Relaxed structures from a DFT study of O at the coherent interface of Ir(111) with Ru(0001)

They can include metastable forms and reference structures, such as a clean host or a free molecule. Learned potentials proposed many of the starting structures, and made any amorphous part.

A periodic cell (Ir71ORu48), relaxed in r2SCAN with the first 24 atoms held:
120
Lattice="8.1561 4.7089 0 -8.1561 4.7089 0 0 0 21.8295" pbc="T T T"
Ru -1.365 2.355 18.34
Ru 1.353 2.355 18.34
Ru 4.072 2.355 18.34
Ru -5.443 4.709 18.34
Ru -2.725 4.709 18.34
Ru -0.006 4.709 18.34
Ru 2.713 4.709 18.34
Ru 5.431 4.709 18.34
Ru 8.15 4.709 18.34
Ru -1.365 7.064 18.34
Ru 1.353 7.064 18.34
Ru 4.072 7.064 18.34
Ir -0.006 1.57 20.512
Ir 2.712 1.57 20.512
Ir -4.084 3.924 20.512
Ir -1.365 3.924 20.512
Ir 1.353 3.924 20.512
Ir 4.072 3.924 20.512
Ir 6.791 3.924 20.512
Ir -2.725 6.279 20.512
Ir -0.006 6.279 20.512
Ir 2.713 6.279 20.512
Ir 5.431 6.279 20.512
Ir 1.353 8.633 20.512
Ir 1.355 0.785 0.932
Ir -2.724 3.139 0.932
Ir -0.006 3.14 0.934
Ir 2.713 3.14 0.934
Ir 5.432 3.14 0.935
Ir -4.083 5.494 0.935
Ir -1.365 5.496 0.932
Ir 1.354 5.494 0.934
Ir 4.071 5.493 0.933
Ir 6.791 5.495 0.932
Ir -0.005 7.849 0.935
Ir 2.714 7.849 0.935
Ir -0.005 0.002 3.145
Ir -4.082 2.356 3.145
Ir 1.353 2.356 3.145
Ir 4.074 2.355 3.147
Ir -2.722 4.709 3.145
Ir -0.005 4.709 3.144
Ir 5.433 4.711 3.145
Ir 1.355 7.065 3.147
Ir -1.364 2.355 3.152
Ir -5.437 4.707 3.159
Ir 2.709 4.707 3.159
Ir -1.365 7.07 3.159
Ir -2.722 1.572 5.367
Ir -0.009 1.572 5.366
Ir 2.709 1.574 5.365
Ir -4.082 3.922 5.369
Ir -1.365 3.921 5.366
Ir 1.35 3.923 5.368
Ir 4.077 3.926 5.364
Ir 6.79 3.928 5.369
Ir -2.727 6.273 5.364
Ir -0.004 6.274 5.365
Ir 2.716 6.282 5.364
Ir 1.348 8.635 5.364
Ir -1.365 0.805 7.612
Ir 1.333 0.797 7.583
Ir -5.442 3.144 7.574
Ir -2.707 3.13 7.612
Ir -0.024 3.129 7.61
Ir 2.711 3.144 7.574
Ir 5.436 3.138 7.574
Ir -4.088 5.49 7.574
Ir -1.365 5.471 7.583
Ir 1.356 5.49 7.574
Ir 4.091 5.505 7.583
Ir -0.011 7.847 7.574
Ir 1.375 2.359 9.798
Ir 4.072 2.355 9.836
Ir -5.447 4.712 9.821
Ir -2.741 4.727 9.797
Ir 0.008 4.726 9.798
Ir 2.716 4.711 9.82
Ir 5.424 4.688 9.797
Ir -1.365 7.06 9.821
Ir 1.353 7.064 9.836
Ir 4.05 7.068 9.797
Ir 0.002 9.396 9.797
O -1.369 2.353 10.909
Ru 0.042 1.539 11.983
Ru 2.696 1.56 11.995
Ru -6.805 3.939 11.995
Ru -4.094 3.928 11.977
Ru 1.36 3.928 11.976
Ru 4.069 3.938 11.995
Ru -1.368 3.981 11.983
Ru 5.377 6.248 11.984
Ru -2.714 6.27 11.995
Ru -0.023 6.269 11.995
Ru 2.723 6.269 11.995
Ru -1.367 8.623 11.977
Ru -1.367 2.354 14.133
Ru 1.351 2.356 14.1
Ru 4.071 2.354 14.102
Ru -5.444 4.708 14.117
Ru -2.726 4.708 14.101
Ru -0.006 4.707 14.1
Ru 2.711 4.708 14.116
Ru 5.431 4.709 14.101
Ru 8.148 4.709 14.101
Ru -1.367 7.064 14.117
Ru 1.352 7.063 14.102
Ru 4.072 7.064 14.101
Ru -0.005 1.568 16.23
Ru 2.711 1.569 16.228
Ru -4.087 3.924 16.237
Ru -1.367 3.926 16.23
Ru 1.352 3.924 16.236
Ru 4.071 3.924 16.228
Ru 6.789 3.922 16.237
Ru -2.727 6.278 16.228
Ru -0.008 6.277 16.228
Ru 2.711 6.278 16.228
Ru 5.426 6.276 16.231
Ru 1.352 8.632 16.228

A periodic cell (Ir72ORu48), relaxed in r2SCAN with the first 24 atoms held:
121
Lattice="8.1561 4.7089 0 -8.1561 4.7089 0 0 0 21.8295" pbc="T T T"
Ru -1.365 2.355 18.34
Ru 1.353 2.355 18.34
Ru 4.072 2.355 18.34
Ru -5.443 4.709 18.34
Ru -2.725 4.709 18.34
Ru -0.006 4.709 18.34
Ru 2.713 4.709 18.34
Ru 5.431 4.709 18.34
Ru 8.15 4.709 18.34
Ru -1.365 7.064 18.34
Ru 1.353 7.064 18.34
Ru 4.072 7.064 18.34
Ir -0.006 1.57 20.512
Ir 2.712 1.57 20.512
Ir -4.084 3.924 20.512
Ir -1.365 3.924 20.512
Ir 1.353 3.924 20.512
Ir 4.072 3.924 20.512
Ir 6.791 3.924 20.512
Ir -2.725 6.279 20.512
Ir -0.006 6.279 20.512
Ir 2.713 6.279 20.512
Ir 5.431 6.279 20.512
Ir 1.353 8.633 20.512
Ir 1.354 0.786 0.919
Ir -2.724 3.14 0.92
Ir -0.006 3.137 0.918
Ir 2.714 3.14 0.919
Ir 5.434 3.141 0.917
Ir -4.083 5.494 0.919
Ir -1.365 5.494 0.919
Ir 1.355 5.494 0.919
Ir 4.072 5.495 0.919
Ir 6.792 5.494 0.92
Ir -0.005 7.849 0.92
Ir 2.711 7.85 0.918
Ir -1.366 2.356 3.127
Ir 1.357 2.356 3.126
Ir 4.08 2.36 3.116
Ir -5.44 4.712 3.126
Ir -2.723 4.71 3.127
Ir -0.004 4.702 3.115
Ir 2.714 4.71 3.127
Ir 5.43 4.711 3.126
Ir 8.152 4.71 3.125
Ir -1.364 7.062 3.126
Ir 1.354 7.062 3.127
Ir 4.066 7.069 3.115
Ir -0.006 1.576 5.326
Ir 2.723 1.576 5.319
Ir -4.082 3.922 5.339
Ir -1.365 3.928 5.34
Ir 1.352 3.928 5.339
Ir 4.069 3.922 5.339
Ir 6.786 3.922 5.326
Ir -2.728 6.278 5.339
Ir -0.007 6.267 5.319
Ir 2.716 6.278 5.34
Ir 5.421 6.284 5.319
Ir 1.358 8.63 5.326
Ir 1.39 0.806 7.499
Ir -2.724 3.145 7.547
Ir 2.713 3.145 7.547
Ir -4.08 5.492 7.547
Ir -1.37 5.492 7.548
Ir 1.359 5.492 7.547
Ir 4.068 5.491 7.548
Ir 6.755 5.515 7.499
Ir -0.005 7.807 7.499
Ir -0.005 3.142 7.557
Ir 5.431 3.139 7.555
Ir 2.715 7.848 7.557
Ir 8.15 4.709 9.473
Ir -1.369 2.363 9.793
Ir 1.357 2.364 9.794
Ir 4.07 2.353 9.807
Ir -5.433 4.708 9.794
Ir -2.724 4.709 9.819
Ir -0.006 4.715 9.808
Ir 2.713 4.71 9.819
Ir 5.422 4.709 9.794
Ir -1.37 7.056 9.794
Ir 1.359 7.057 9.793
Ir 4.077 7.061 9.808
O 8.148 4.708 11.375
Ru 2.708 1.567 11.994
Ru -4.077 3.92 11.989
Ru -1.369 3.931 11.99
Ru 1.353 3.933 11.989
Ru 4.061 3.919 11.989
Ru -2.734 6.272 11.989
Ru -0.007 6.282 11.995
Ru 2.717 6.272 11.99
Ru 5.433 6.276 11.995
Ru -0.008 1.77 12.112
Ru 6.614 3.823 12.112
Ru 1.525 8.532 12.112
Ru -1.393 2.375 14.143
Ru 1.38 2.374 14.142
Ru 4.066 2.351 14.128
Ru -5.413 4.723 14.142
Ru -2.727 4.708 14.115
Ru -0.008 4.714 14.127
Ru 2.711 4.708 14.115
Ru 5.399 4.721 14.142
Ru 8.148 4.708 14.142
Ru -1.371 7.03 14.142
Ru 1.357 7.03 14.143
Ru 4.075 7.06 14.127
Ru -0.007 1.574 16.231
Ru -4.078 3.923 16.242
Ru -1.369 3.931 16.242
Ru 1.355 3.93 16.242
Ru 4.064 3.923 16.243
Ru 6.784 3.921 16.232
Ru -2.73 6.272 16.244
Ru 2.716 6.272 16.243
Ru 1.357 8.631 16.231
Ru 2.715 1.571 16.251
Ru -0.008 6.273 16.251
Ru 5.426 6.28 16.251

A periodic cell (Ir72ORu48), relaxed in r2SCAN with the first 24 atoms held:
121
Lattice="8.1561 4.7089 0 -8.1561 4.7089 0 0 0 21.8295" pbc="T T T"
Ru -1.365 2.355 18.34
Ru 1.353 2.355 18.34
Ru 4.072 2.355 18.34
Ru -5.443 4.709 18.34
Ru -2.725 4.709 18.34
Ru -0.006 4.709 18.34
Ru 2.713 4.709 18.34
Ru 5.431 4.709 18.34
Ru 8.15 4.709 18.34
Ru -1.365 7.064 18.34
Ru 1.353 7.064 18.34
Ru 4.072 7.064 18.34
Ir -0.006 1.57 20.512
Ir 2.712 1.57 20.512
Ir -4.084 3.924 20.512
Ir -1.365 3.924 20.512
Ir 1.353 3.924 20.512
Ir 4.072 3.924 20.512
Ir 6.791 3.924 20.512
Ir -2.725 6.279 20.512
Ir -0.006 6.279 20.512
Ir 2.713 6.279 20.512
Ir 5.431 6.279 20.512
Ir 1.353 8.633 20.512
Ir 1.356 0.784 0.924
Ir -5.443 3.142 0.924
Ir -2.731 3.144 0.917
Ir -0.004 3.14 0.925
Ir 2.713 3.132 0.917
Ir 5.432 3.14 0.925
Ir -4.084 5.494 0.923
Ir -1.365 5.494 0.925
Ir 1.355 5.495 0.924
Ir 4.073 5.495 0.925
Ir 6.792 5.495 0.924
Ir 0.002 7.853 0.917
Ir -0.007 0.004 3.131
Ir -1.373 2.361 3.118
Ir 1.351 2.357 3.131
Ir 4.078 2.357 3.131
Ir -5.441 4.71 3.142
Ir -2.72 4.713 3.131
Ir -0.003 4.711 3.134
Ir 2.715 4.699 3.118
Ir 5.434 4.711 3.134
Ir -1.353 7.07 3.118
Ir 1.356 7.061 3.131
Ir 4.073 7.061 3.131
Ir -2.727 1.574 5.344
Ir -0.031 1.585 5.312
Ir -1.37 3.925 5.343
Ir 1.356 3.92 5.344
Ir 4.071 3.92 5.343
Ir 6.796 3.925 5.344
Ir 2.713 6.249 5.311
Ir -2.698 6.294 5.31
Ir -0.003 6.283 5.344
Ir 2.713 1.567 5.357
Ir -6.8 3.926 5.356
Ir -4.086 3.926 5.357
Ir 1.135 0.912 7.497
Ir -3.864 5.621 7.495
Ir 2.714 7.595 7.497
Ir -2.733 3.145 7.574
Ir 2.713 3.129 7.574
Ir -0.03 3.181 7.569
Ir 5.457 3.181 7.57
Ir -1.317 5.495 7.57
Ir 1.331 5.452 7.57
Ir 4.096 5.452 7.569
Ir 6.743 5.496 7.57
Ir 0.004 7.854 7.571
O -5.442 4.71 8.182
Ir -0.006 0.005 9.839
Ir -1.371 2.358 9.829
Ir 1.351 2.354 9.84
Ir 4.077 2.354 9.839
Ir -2.723 4.713 9.839
Ir -0.005 4.71 9.829
Ir 2.713 4.702 9.829
Ir 5.432 4.71 9.829
Ir -1.359 7.067 9.828
Ir 1.357 7.061 9.839
Ir 4.07 7.062 9.84
Ir -5.444 4.709 10.137
Ru -0.011 1.57 12.011
Ru -1.367 3.921 12.007
Ru 1.353 3.924 12.007
Ru 4.068 3.924 12.007
Ru 6.789 3.921 12.007
Ru -2.724 6.279 12.011
Ru -0.01 6.279 12.007
Ru 2.711 6.274 12.011
Ru 5.431 6.279 12.007
Ru 2.711 1.632 12.063
Ru -4.031 3.892 12.063
Ru 1.295 8.6 12.062
Ru -1.366 2.354 14.123
Ru 1.343 2.361 14.13
Ru 4.08 2.361 14.13
Ru -5.446 4.708 14.131
Ru -2.715 4.713 14.13
Ru -0.008 4.708 14.117
Ru 2.711 4.709 14.123
Ru 5.43 4.708 14.117
Ru 8.139 4.713 14.13
Ru -1.367 7.063 14.123
Ru 1.351 7.052 14.13
Ru 4.072 7.052 14.13
Ru -0.01 1.569 16.244
Ru 2.712 1.571 16.238
Ru -4.084 3.923 16.238
Ru -1.364 3.924 16.238
Ru 1.351 3.926 16.238
Ru 4.072 3.926 16.238
Ru 6.787 3.923 16.239
Ru -2.725 6.279 16.242
Ru -0.009 6.276 16.239
Ru 2.71 6.276 16.244
Ru 5.432 6.276 16.238
Ru 1.351 8.632 16.238

A periodic cell (Ir72ORu48), relaxed in r2SCAN with the first 24 atoms held:
121
Lattice="8.1561 4.7089 0 -8.1561 4.7089 0 0 0 21.8295" pbc="T T T"
Ru -1.365 2.355 18.34
Ru 1.353 2.355 18.34
Ru 4.072 2.355 18.34
Ru -5.443 4.709 18.34
Ru -2.725 4.709 18.34
Ru -0.006 4.709 18.34
Ru 2.713 4.709 18.34
Ru 5.431 4.709 18.34
Ru 8.15 4.709 18.34
Ru -1.365 7.064 18.34
Ru 1.353 7.064 18.34
Ru 4.072 7.064 18.34
Ir -0.006 1.57 20.512
Ir 2.712 1.57 20.512
Ir -4.084 3.924 20.512
Ir -1.365 3.924 20.512
Ir 1.353 3.924 20.512
Ir 4.072 3.924 20.512
Ir 6.791 3.924 20.512
Ir -2.725 6.279 20.512
Ir -0.006 6.279 20.512
Ir 2.713 6.279 20.512
Ir 5.431 6.279 20.512
Ir 1.353 8.633 20.512
Ir 1.353 0.786 0.921
Ir -2.724 3.14 0.923
Ir -0.006 3.139 0.921
Ir 2.713 3.14 0.922
Ir 5.431 3.139 0.922
Ir -4.083 5.494 0.922
Ir -1.366 5.494 0.922
Ir 1.354 5.495 0.922
Ir 4.072 5.494 0.922
Ir 6.792 5.495 0.921
Ir -0.006 7.849 0.923
Ir 2.713 7.848 0.922
Ir -0.005 0.003 3.131
Ir -1.363 2.355 3.131
Ir 1.353 2.355 3.13
Ir 4.072 2.356 3.131
Ir -5.451 4.714 3.123
Ir -2.724 4.71 3.131
Ir -0.006 4.7 3.123
Ir 2.713 4.709 3.131
Ir 5.441 4.715 3.123
Ir -1.364 7.064 3.131
Ir 1.354 7.064 3.131
Ir 4.073 7.065 3.131
Ir 2.716 1.572 5.338
Ir -4.094 3.928 5.331
Ir -1.37 3.927 5.338
Ir 1.357 3.927 5.338
Ir 4.079 3.929 5.331
Ir 6.788 3.92 5.339
Ir -2.725 6.279 5.345
Ir -0.008 6.269 5.331
Ir 2.712 6.279 5.345
Ir 5.426 6.28 5.339
Ir 1.353 8.629 5.338
Ir -0.006 1.57 5.35
Ir -2.746 3.153 7.52
Ir 2.732 3.151 7.519
Ir -0.006 7.824 7.52
Ir 1.353 0.785 7.558
Ir -0.006 3.14 7.558
Ir 5.434 3.143 7.554
Ir -4.089 5.495 7.553
Ir -1.364 5.49 7.553
Ir 1.351 5.49 7.553
Ir 4.076 5.495 7.553
Ir 6.79 5.494 7.558
Ir 2.709 7.852 7.553
Ir -1.593 2.485 9.713
Ir 1.579 2.485 9.713
Ir -0.007 9.156 9.713
Ir -5.452 4.713 9.818
Ir -0.007 4.701 9.818
Ir 5.439 4.714 9.817
Ir -2.753 4.751 9.819
Ir 2.739 4.751 9.82
Ir -1.388 7.018 9.82
Ir 1.375 7.019 9.819
Ir -4.035 7.066 9.82
Ir 4.021 7.067 9.82
O -0.007 1.57 10.361
Ru -2.725 1.583 12.001
Ru 2.709 1.581 12.001
Ru -4.097 3.929 11.997
Ru -1.38 3.914 12.002
Ru 1.361 3.916 12.001
Ru 4.079 3.929 11.996
Ru -2.727 6.277 11.989
Ru -0.009 6.265 11.997
Ru 2.71 6.277 11.989
Ru -1.355 8.627 12.001
Ru 1.337 8.627 12.002
Ru -0.009 1.568 12.294
Ru 4.072 2.357 14.108
Ru -5.441 4.705 14.115
Ru -2.731 4.708 14.109
Ru -0.008 4.713 14.115
Ru 2.715 4.708 14.108
Ru 5.424 4.705 14.114
Ru -1.365 7.06 14.109
Ru 1.349 7.059 14.109
Ru 4.069 7.066 14.109
Ru -1.414 2.379 14.17
Ru 1.398 2.381 14.168
Ru -0.009 9.364 14.17
Ru -0.007 1.569 16.242
Ru -4.086 3.924 16.234
Ru -1.369 3.934 16.24
Ru 1.354 3.934 16.24
Ru 4.071 3.924 16.235
Ru 6.78 3.917 16.242
Ru -5.435 6.274 16.24
Ru -2.726 6.278 16.231
Ru -0.008 6.277 16.234
Ru 2.712 6.278 16.231
Ru 5.419 6.273 16.242
Ru 1.36 8.625 16.24

A periodic cell (Ir72ORu48), relaxed in r2SCAN with the first 24 atoms held:
121
Lattice="8.1561 4.7089 0 -8.1561 4.7089 0 0 0 21.8295" pbc="T T T"
Ru -1.365 2.355 18.34
Ru 1.353 2.355 18.34
Ru 4.072 2.355 18.34
Ru -5.443 4.709 18.34
Ru -2.725 4.709 18.34
Ru -0.006 4.709 18.34
Ru 2.713 4.709 18.34
Ru 5.431 4.709 18.34
Ru 8.15 4.709 18.34
Ru -1.365 7.064 18.34
Ru 1.353 7.064 18.34
Ru 4.072 7.064 18.34
Ir -0.006 1.57 20.512
Ir 2.712 1.57 20.512
Ir -4.084 3.924 20.512
Ir -1.365 3.924 20.512
Ir 1.353 3.924 20.512
Ir 4.072 3.924 20.512
Ir 6.791 3.924 20.512
Ir -2.725 6.279 20.512
Ir -0.006 6.279 20.512
Ir 2.713 6.279 20.512
Ir 5.431 6.279 20.512
Ir 1.353 8.633 20.512
Ir 1.354 0.785 0.925
Ir -2.729 3.143 0.916
Ir -0.007 3.141 0.924
Ir 2.715 3.14 0.925
Ir 5.437 3.143 0.917
Ir -4.082 5.496 0.925
Ir -1.364 5.494 0.924
Ir 1.354 5.488 0.916
Ir 4.073 5.495 0.924
Ir 6.789 5.495 0.924
Ir -0.005 7.847 0.925
Ir 2.713 7.847 0.924
Ir -4.08 2.355 3.136
Ir -1.371 2.36 3.121
Ir 1.355 2.359 3.129
Ir 4.081 2.36 3.12
Ir -5.438 4.708 3.129
Ir -2.722 4.708 3.135
Ir -0.004 4.712 3.136
Ir 2.714 4.712 3.135
Ir 5.432 4.709 3.136
Ir 8.148 4.708 3.128
Ir -1.365 7.064 3.136
Ir 1.356 7.056 3.121
Ir -0.036 1.587 5.309
Ir 2.744 1.588 5.308
Ir 4.071 3.928 5.35
Ir -2.722 6.276 5.35
Ir -0.011 6.278 5.349
Ir 5.428 6.275 5.349
Ir 1.353 8.599 5.309
Ir -4.079 3.922 5.356
Ir -1.364 3.929 5.35
Ir 1.354 3.93 5.356
Ir 6.787 3.922 5.356
Ir 2.718 6.278 5.35
Ir 1.355 0.786 7.314
Ir -5.441 3.142 7.569
Ir -2.716 3.135 7.572
Ir -0.002 3.141 7.569
Ir 2.709 3.141 7.57
Ir 5.425 3.135 7.573
Ir -4.084 5.49 7.57
Ir -1.365 5.494 7.578
Ir 1.354 5.504 7.572
Ir 4.073 5.494 7.578
Ir 6.793 5.491 7.57
Ir -0.008 7.851 7.57
O 1.352 0.784 9.263
Ir -1.353 2.348 9.834
Ir 4.061 2.348 9.835
Ir -2.673 4.704 9.837
Ir 5.38 4.704 9.838
Ir -0.029 4.755 9.838
Ir 2.734 4.756 9.837
Ir -1.395 7.022 9.838
Ir 4.101 7.021 9.838
Ir 1.354 7.078 9.834
Ir 1.353 2.623 9.908
Ir -5.211 4.575 9.908
Ir 7.917 4.575 9.911
Ru -0.013 1.572 12.008
Ru 2.714 1.571 12.008
Ru -4.049 3.901 12.05
Ru -1.36 3.921 12.019
Ru 4.061 3.921 12.019
Ru 6.749 3.9 12.05
Ru 1.35 3.966 12.05
Ru -2.733 6.271 12.019
Ru -0.011 6.285 12.019
Ru 2.713 6.285 12.019
Ru 5.434 6.271 12.019
Ru 1.351 8.626 12.008
Ru -1.359 2.348 14.117
Ru 4.061 2.349 14.117
Ru 1.351 2.354 14.12
Ru -5.445 4.707 14.12
Ru -2.717 4.711 14.131
Ru -0.014 4.715 14.131
Ru 2.718 4.715 14.131
Ru 5.42 4.71 14.131
Ru 8.148 4.708 14.12
Ru -1.37 7.053 14.131
Ru 1.351 7.073 14.117
Ru 4.073 7.053 14.131
Ru -0.007 1.568 16.237
Ru 2.71 1.568 16.235
Ru -4.085 3.923 16.236
Ru -1.368 3.92 16.241
Ru 1.352 3.924 16.236
Ru 4.071 3.92 16.241
Ru 6.789 3.923 16.236
Ru -2.729 6.28 16.241
Ru -0.006 6.279 16.241
Ru 2.708 6.279 16.241
Ru 5.432 6.279 16.241
Ru 1.351 8.634 16.237

A periodic cell (Ir72ORu48), relaxed in r2SCAN with the first 24 atoms held:
121
Lattice="8.1561 4.7089 0 -8.1561 4.7089 0 0 0 21.8295" pbc="T T T"
Ru -1.365 2.355 18.34
Ru 1.353 2.355 18.34
Ru 4.072 2.355 18.34
Ru -5.443 4.709 18.34
Ru -2.725 4.709 18.34
Ru -0.006 4.709 18.34
Ru 2.713 4.709 18.34
Ru 5.431 4.709 18.34
Ru 8.15 4.709 18.34
Ru -1.365 7.064 18.34
Ru 1.353 7.064 18.34
Ru 4.072 7.064 18.34
Ir -0.006 1.57 20.512
Ir 2.712 1.57 20.512
Ir -4.084 3.924 20.512
Ir -1.365 3.924 20.512
Ir 1.353 3.924 20.512
Ir 4.072 3.924 20.512
Ir 6.791 3.924 20.512
Ir -2.725 6.279 20.512
Ir -0.006 6.279 20.512
Ir 2.713 6.279 20.512
Ir 5.431 6.279 20.512
Ir 1.353 8.633 20.512
Ir -5.443 3.143 0.929
Ir -2.725 3.138 0.929
Ir -0.009 3.138 0.921
Ir 2.718 3.138 0.921
Ir 5.435 3.138 0.929
Ir -6.801 5.486 0.912
Ir -4.08 5.494 0.929
Ir -1.371 5.499 0.912
Ir 1.355 5.499 0.92
Ir 4.08 5.499 0.912
Ir 6.789 5.494 0.929
Ir -0.004 7.852 0.929
Ir 1.355 2.318 3.095
Ir -4.083 2.36 3.139
Ir -1.366 2.354 3.146
Ir -5.436 4.709 3.139
Ir -2.727 4.707 3.138
Ir -0.037 4.729 3.095
Ir 2.748 4.729 3.095
Ir 5.437 4.708 3.139
Ir 8.147 4.708 3.139
Ir -4.078 7.062 3.146
Ir -1.362 7.07 3.139
Ir 1.356 7.069 3.146
Ir 1.356 3.926 5.093
Ir -0.008 1.575 5.362
Ir 2.715 1.574 5.361
Ir -6.802 3.934 5.364
Ir -4.084 3.925 5.367
Ir -1.362 3.92 5.362
Ir 4.069 3.92 5.362
Ir 6.791 3.924 5.367
Ir -2.716 6.274 5.364
Ir -0.001 6.278 5.361
Ir 2.708 6.278 5.362
Ir 5.424 6.275 5.365
O 1.353 3.924 7.042
Ir 1.354 0.798 7.59
Ir -2.774 3.139 7.589
Ir -5.419 3.184 7.588
Ir -4.058 5.452 7.589
Ir -1.354 5.488 7.59
Ir 4.061 5.487 7.59
Ir 6.765 5.452 7.589
Ir -2.674 7.847 7.588
Ir -0.029 7.892 7.589
Ir -0.234 3.008 7.686
Ir 2.941 3.008 7.686
Ir 1.354 5.758 7.686
Ir 1.355 2.355 9.848
Ir -0.005 4.71 9.848
Ir 2.715 4.71 9.848
Ir -0.005 0.004 9.853
Ir -1.387 2.342 9.897
Ir -5.442 4.714 9.852
Ir -2.721 4.708 9.853
Ir 5.429 4.708 9.852
Ir -4.058 7.05 9.896
Ir -1.36 7.062 9.852
Ir 1.354 7.093 9.896
Ir 4.069 7.062 9.852
Ru -0.01 1.566 12.022
Ru 2.712 1.566 12.022
Ru -6.804 3.945 12.035
Ru -4.086 3.923 12.018
Ru -1.37 3.923 12.022
Ru 1.352 3.923 12.012
Ru 4.073 3.924 12.022
Ru 6.789 3.923 12.018
Ru -2.708 6.267 12.035
Ru -0.01 6.281 12.022
Ru 2.713 6.28 12.022
Ru 5.411 6.267 12.034
Ru -1.369 2.352 14.126
Ru 1.352 2.356 14.123
Ru 4.072 2.352 14.126
Ru -5.442 4.71 14.129
Ru -2.726 4.706 14.13
Ru -0.005 4.708 14.123
Ru 2.71 4.707 14.123
Ru 5.431 4.706 14.129
Ru 8.146 4.71 14.13
Ru -1.364 7.065 14.129
Ru 1.351 7.065 14.126
Ru 4.069 7.065 14.129
Ru -0.007 1.572 16.239
Ru 2.711 1.571 16.24
Ru -4.085 3.923 16.24
Ru -1.364 3.922 16.239
Ru 1.352 3.924 16.242
Ru 4.07 3.923 16.239
Ru 6.789 3.924 16.24
Ru -2.725 6.278 16.239
Ru -0.006 6.277 16.24
Ru 2.71 6.277 16.239
Ru 5.429 6.277 16.239
Ru 1.353 8.633 16.239

A slab (Ir72ORu48), relaxed in r2SCAN with the first 24 atoms held:
121
Lattice="8.1561 4.7089 0 -8.1561 4.7089 0 0 0 32.53" pbc="T T F"
Ru -1.365 2.354 12.793
Ru 1.354 2.354 12.793
Ru 4.073 2.354 12.793
Ru -5.443 4.709 12.793
Ru -2.724 4.709 12.793
Ru -0.005 4.709 12.793
Ru 2.713 4.709 12.793
Ru 5.432 4.709 12.793
Ru 8.151 4.709 12.793
Ru -1.365 7.063 12.793
Ru 1.354 7.063 12.793
Ru 4.073 7.063 12.793
Ir -0.005 1.57 14.965
Ir 2.713 1.569 14.965
Ir -4.083 3.924 14.965
Ir -1.365 3.924 14.965
Ir 1.354 3.924 14.965
Ir 4.073 3.924 14.965
Ir 6.791 3.924 14.965
Ir -2.724 6.278 14.965
Ir -0.005 6.278 14.965
Ir 2.713 6.278 14.965
Ir 5.432 6.278 14.965
Ir 1.354 8.633 14.965
O 8.148 4.707 5.361
Ru -0.006 1.667 6.437
Ru 6.701 3.871 6.436
Ru 1.438 8.582 6.436
Ru 2.772 1.603 6.52
Ru -4.118 3.904 6.5
Ru -1.334 3.903 6.499
Ru 1.32 3.903 6.5
Ru 4.103 3.902 6.501
Ru -0.007 6.208 6.52
Ru -2.728 6.315 6.501
Ru 2.711 6.314 6.499
Ru 5.371 6.312 6.52
Ru -1.353 2.352 8.532
Ru 1.341 2.352 8.532
Ru -5.451 4.698 8.532
Ru -2.725 4.708 8.547
Ru 2.712 4.708 8.547
Ru 5.439 4.698 8.531
Ru -1.371 7.074 8.531
Ru 1.359 7.074 8.532
Ru 4.081 2.359 8.556
Ru -0.006 4.698 8.555
Ru 8.15 4.708 8.591
Ru 4.063 7.067 8.555
Ru -0.009 1.567 10.678
Ru 2.71 1.567 10.685
Ru -4.091 3.926 10.674
Ru -1.37 3.917 10.674
Ru 1.353 3.916 10.674
Ru 4.074 3.926 10.675
Ru 6.788 3.922 10.678
Ru -2.721 6.278 10.674
Ru -0.009 6.277 10.686
Ru 2.705 6.277 10.674
Ru 5.429 6.276 10.686
Ru 1.35 8.631 10.678
Ir -1.363 0.787 17.215
Ir 1.356 0.787 17.216
Ir -5.44 3.141 17.214
Ir -2.722 3.141 17.214
Ir -0.004 3.142 17.214
Ir 2.715 3.141 17.215
Ir 5.433 3.141 17.214
Ir -4.082 5.496 17.215
Ir -1.364 5.496 17.214
Ir 1.356 5.496 17.214
Ir 4.074 5.495 17.214
Ir -0.004 7.85 17.215
Ir -0.002 0.003 19.431
Ir -4.08 2.357 19.432
Ir -1.362 2.358 19.431
Ir 1.357 2.358 19.431
Ir 4.075 2.357 19.432
Ir -5.44 4.712 19.431
Ir -2.721 4.712 19.43
Ir -0.003 4.712 19.432
Ir 2.716 4.712 19.43
Ir 5.435 4.712 19.431
Ir -1.362 7.067 19.431
Ir 1.357 7.067 19.431
Ir -2.722 1.573 21.658
Ir -0.003 1.573 21.657
Ir 2.716 1.573 21.658
Ir -6.8 3.928 21.657
Ir -4.081 3.927 21.658
Ir -1.362 3.927 21.658
Ir 1.356 3.927 21.658
Ir 4.075 3.928 21.658
Ir 6.794 3.927 21.657
Ir -2.722 6.282 21.658
Ir -0.003 6.282 21.658
Ir 2.716 6.282 21.658
Ir -1.362 0.789 23.865
Ir 1.357 0.789 23.865
Ir -5.44 3.143 23.865
Ir -2.721 3.143 23.865
Ir -0.003 3.143 23.865
Ir 2.716 3.143 23.865
Ir 5.435 3.143 23.865
Ir -4.081 5.498 23.865
Ir -1.362 5.498 23.865
Ir 1.357 5.497 23.865
Ir 4.075 5.498 23.865
Ir -0.003 7.852 23.865
Ir -0.002 0.004 26.036
Ir -4.08 2.359 26.036
Ir -1.362 2.359 26.035
Ir 1.357 2.359 26.035
Ir 4.076 2.359 26.036
Ir -5.44 4.713 26.035
Ir -2.721 4.713 26.035
Ir -0.002 4.713 26.036
Ir 2.716 4.713 26.035
Ir 5.435 4.713 26.035
Ir -1.362 7.068 26.035
Ir 1.357 7.067 26.035
